Relaxed structures from a DFT study of a single Cu adatom at an A step (with a square microfacet), with Bi in every second site of its edge, of Cu(111)

They can include metastable forms and reference structures, such as a clean host or a free molecule. Learned potentials proposed many of the starting structures, and made any amorphous part.

A clean slab (Bi2Cu78), relaxed in r2SCAN+rVV10 with the first 40 atoms held:
80
Lattice="10.0709 0 0 0 10.3808 0 0 0 23.7" pbc="T T F"
Cu 0 1.221 2
Cu 2.518 1.221 2
Cu 5.035 1.221 2
Cu 7.553 1.221 2
Cu 1.259 9.465 2.432
Cu 3.777 9.465 2.432
Cu 6.294 9.465 2.432
Cu 8.812 9.465 2.432
Cu 0 7.328 2.864
Cu 2.518 7.328 2.864
Cu 5.035 7.328 2.864
Cu 7.553 7.328 2.864
Cu 1.259 5.19 3.295
Cu 3.777 5.19 3.295
Cu 6.294 5.19 3.295
Cu 8.812 5.19 3.295
Cu 0 3.053 3.727
Cu 2.518 3.053 3.727
Cu 5.035 3.053 3.727
Cu 7.553 3.053 3.727
Cu 1.259 0.916 4.159
Cu 3.777 0.916 4.159
Cu 6.294 0.916 4.159
Cu 8.812 0.916 4.159
Cu 0 9.16 4.591
Cu 2.518 9.16 4.591
Cu 5.035 9.16 4.591
Cu 7.553 9.16 4.591
Cu 1.259 7.022 5.022
Cu 3.777 7.022 5.022
Cu 6.294 7.022 5.022
Cu 8.812 7.022 5.022
Cu 0 4.885 5.454
Cu 2.518 4.885 5.454
Cu 5.035 4.885 5.454
Cu 7.553 4.885 5.454
Cu 1.259 2.748 5.886
Cu 3.777 2.748 5.886
Cu 6.294 2.748 5.886
Cu 8.812 2.748 5.886
Cu 0 0.604 6.316
Cu 2.518 0.604 6.316
Cu 5.035 0.604 6.316
Cu 7.553 0.604 6.316
Cu 1.259 8.846 6.75
Cu 6.294 8.846 6.75
Cu 3.777 8.86 6.755
Cu 8.812 8.86 6.755
Cu 2.519 6.705 7.162
Cu 5.034 6.705 7.162
Cu 7.554 6.705 7.162
Cu 10.07 6.705 7.162
Cu 1.259 4.557 7.592
Cu 3.777 4.564 7.59
Cu 6.294 4.557 7.592
Cu 8.812 4.564 7.59
Cu 2.535 2.405 8.022
Cu 5.018 2.405 8.022
Cu 7.571 2.405 8.022
Cu 10.053 2.405 8.022
Cu 1.259 0.257 8.494
Cu 3.777 0.263 8.538
Cu 6.294 0.257 8.494
Cu 8.812 0.263 8.538
Cu 0.002 8.518 8.888
Cu 2.515 8.518 8.888
Cu 5.038 8.518 8.888
Cu 7.551 8.518 8.888
Cu 1.259 6.397 9.295
Cu 3.777 6.41 9.298
Cu 6.294 6.397 9.295
Cu 8.812 6.41 9.298
Cu 2.526 4.304 9.726
Cu 5.027 4.304 9.726
Cu 7.561 4.304 9.726
Cu 10.063 4.304 9.726
Cu 1.259 2.19 10.082
Cu 6.294 2.19 10.082
Bi 3.777 1.992 10.731
Bi 8.812 1.992 10.731

A clean slab (Bi2Cu78), relaxed in PBEsol with the first 40 atoms held:
80
Lattice="10.08 0 0 0 10.3902 0 0 0 23.7213" pbc="T T F"
Cu 0 1.222 2.002
Cu 2.52 1.222 2.002
Cu 5.04 1.222 2.002
Cu 7.56 1.222 2.002
Cu 1.26 9.473 2.434
Cu 3.78 9.473 2.434
Cu 6.3 9.473 2.434
Cu 8.82 9.473 2.434
Cu 0 7.334 2.866
Cu 2.52 7.334 2.866
Cu 5.04 7.334 2.866
Cu 7.56 7.334 2.866
Cu 1.26 5.195 3.298
Cu 3.78 5.195 3.298
Cu 6.3 5.195 3.298
Cu 8.82 5.195 3.298
Cu 0 3.056 3.731
Cu 2.52 3.056 3.731
Cu 5.04 3.056 3.731
Cu 7.56 3.056 3.731
Cu 1.26 0.917 4.163
Cu 3.78 0.917 4.163
Cu 6.3 0.917 4.163
Cu 8.82 0.917 4.163
Cu 0 9.168 4.595
Cu 2.52 9.168 4.595
Cu 5.04 9.168 4.595
Cu 7.56 9.168 4.595
Cu 1.26 7.029 5.027
Cu 3.78 7.029 5.027
Cu 6.3 7.029 5.027
Cu 8.82 7.029 5.027
Cu 0 4.889 5.459
Cu 2.52 4.889 5.459
Cu 5.04 4.889 5.459
Cu 7.56 4.889 5.459
Cu 1.26 2.75 5.891
Cu 3.78 2.75 5.891
Cu 6.3 2.75 5.891
Cu 8.82 2.75 5.891
Cu 0.001 0.605 6.32
Cu 2.519 0.605 6.32
Cu 5.041 0.605 6.32
Cu 7.559 0.605 6.32
Cu 1.26 8.858 6.755
Cu 3.78 8.868 6.757
Cu 6.3 8.858 6.755
Cu 8.82 8.868 6.757
Cu -0.001 6.713 7.167
Cu 2.521 6.713 7.167
Cu 5.039 6.713 7.167
Cu 7.561 6.713 7.167
Cu 1.26 4.564 7.596
Cu 3.78 4.57 7.596
Cu 6.3 4.564 7.596
Cu 8.82 4.57 7.596
Cu 2.537 2.41 8.027
Cu 5.023 2.41 8.027
Cu 7.577 2.41 8.027
Cu 10.063 2.41 8.027
Cu 1.26 0.267 8.508
Cu 3.78 0.264 8.535
Cu 6.3 0.267 8.508
Cu 8.82 0.264 8.535
Cu 0.002 8.531 8.89
Cu 2.518 8.531 8.89
Cu 5.042 8.531 8.89
Cu 7.558 8.531 8.89
Cu 1.26 6.412 9.298
Cu 3.78 6.424 9.301
Cu 6.3 6.412 9.298
Cu 8.82 6.424 9.301
Cu 2.528 4.321 9.73
Cu 5.032 4.321 9.73
Cu 7.568 4.321 9.73
Cu 10.072 4.321 9.73
Cu 1.26 2.216 10.09
Cu 6.3 2.216 10.09
Bi 3.78 2 10.709
Bi 8.82 2 10.709

A clean slab (Bi2Cu78), relaxed in RPBE with the first 40 atoms held:
80
Lattice="10.3891 0 0 0 10.7089 0 0 0 24.4489" pbc="T T F"
Cu 0 1.26 2.063
Cu 2.597 1.26 2.063
Cu 5.194 1.26 2.063
Cu 7.792 1.26 2.063
Cu 1.299 9.764 2.509
Cu 3.896 9.764 2.509
Cu 6.493 9.764 2.509
Cu 9.091 9.764 2.509
Cu 0 7.559 2.954
Cu 2.597 7.559 2.954
Cu 5.194 7.559 2.954
Cu 7.792 7.559 2.954
Cu 1.299 5.354 3.4
Cu 3.896 5.354 3.4
Cu 6.493 5.354 3.4
Cu 9.091 5.354 3.4
Cu 0 3.15 3.845
Cu 2.597 3.15 3.845
Cu 5.194 3.15 3.845
Cu 7.792 3.15 3.845
Cu 1.299 0.945 4.29
Cu 3.896 0.945 4.29
Cu 6.493 0.945 4.29
Cu 9.091 0.945 4.29
Cu 0 9.449 4.736
Cu 2.597 9.449 4.736
Cu 5.194 9.449 4.736
Cu 7.792 9.449 4.736
Cu 1.299 7.244 5.181
Cu 3.896 7.244 5.181
Cu 6.493 7.244 5.181
Cu 9.091 7.244 5.181
Cu 0 5.04 5.627
Cu 2.597 5.04 5.627
Cu 5.194 5.04 5.627
Cu 7.792 5.04 5.627
Cu 1.299 2.835 6.072
Cu 3.896 2.835 6.072
Cu 6.493 2.835 6.072
Cu 9.091 2.835 6.072
Cu 0 0.623 6.51
Cu 2.597 0.623 6.51
Cu 5.194 0.623 6.51
Cu 7.792 0.623 6.51
Cu 1.299 9.127 6.958
Cu 3.896 9.141 6.963
Cu 6.493 9.127 6.958
Cu 9.091 9.141 6.963
Cu -0.001 6.916 7.382
Cu 2.598 6.916 7.382
Cu 5.194 6.916 7.382
Cu 7.793 6.916 7.382
Cu 1.299 4.699 7.829
Cu 3.896 4.706 7.826
Cu 6.493 4.699 7.829
Cu 9.091 4.706 7.826
Cu 2.615 2.477 8.272
Cu 5.177 2.477 8.272
Cu 7.81 2.477 8.272
Cu 10.371 2.477 8.272
Cu 1.299 0.267 8.756
Cu 3.896 0.272 8.805
Cu 6.493 0.267 8.756
Cu 9.091 0.272 8.805
Cu 0.003 8.785 9.158
Cu 2.595 8.785 9.158
Cu 5.197 8.785 9.158
Cu 7.789 8.785 9.158
Cu 1.299 6.598 9.58
Cu 3.896 6.613 9.583
Cu 6.493 6.598 9.58
Cu 9.091 6.613 9.583
Cu 2.607 4.444 10.031
Cu 5.185 4.444 10.031
Cu 7.802 4.444 10.031
Cu 10.379 4.444 10.031
Cu 1.299 2.275 10.396
Cu 6.493 2.275 10.396
Bi 3.896 2.079 11.04
Bi 9.091 2.079 11.04
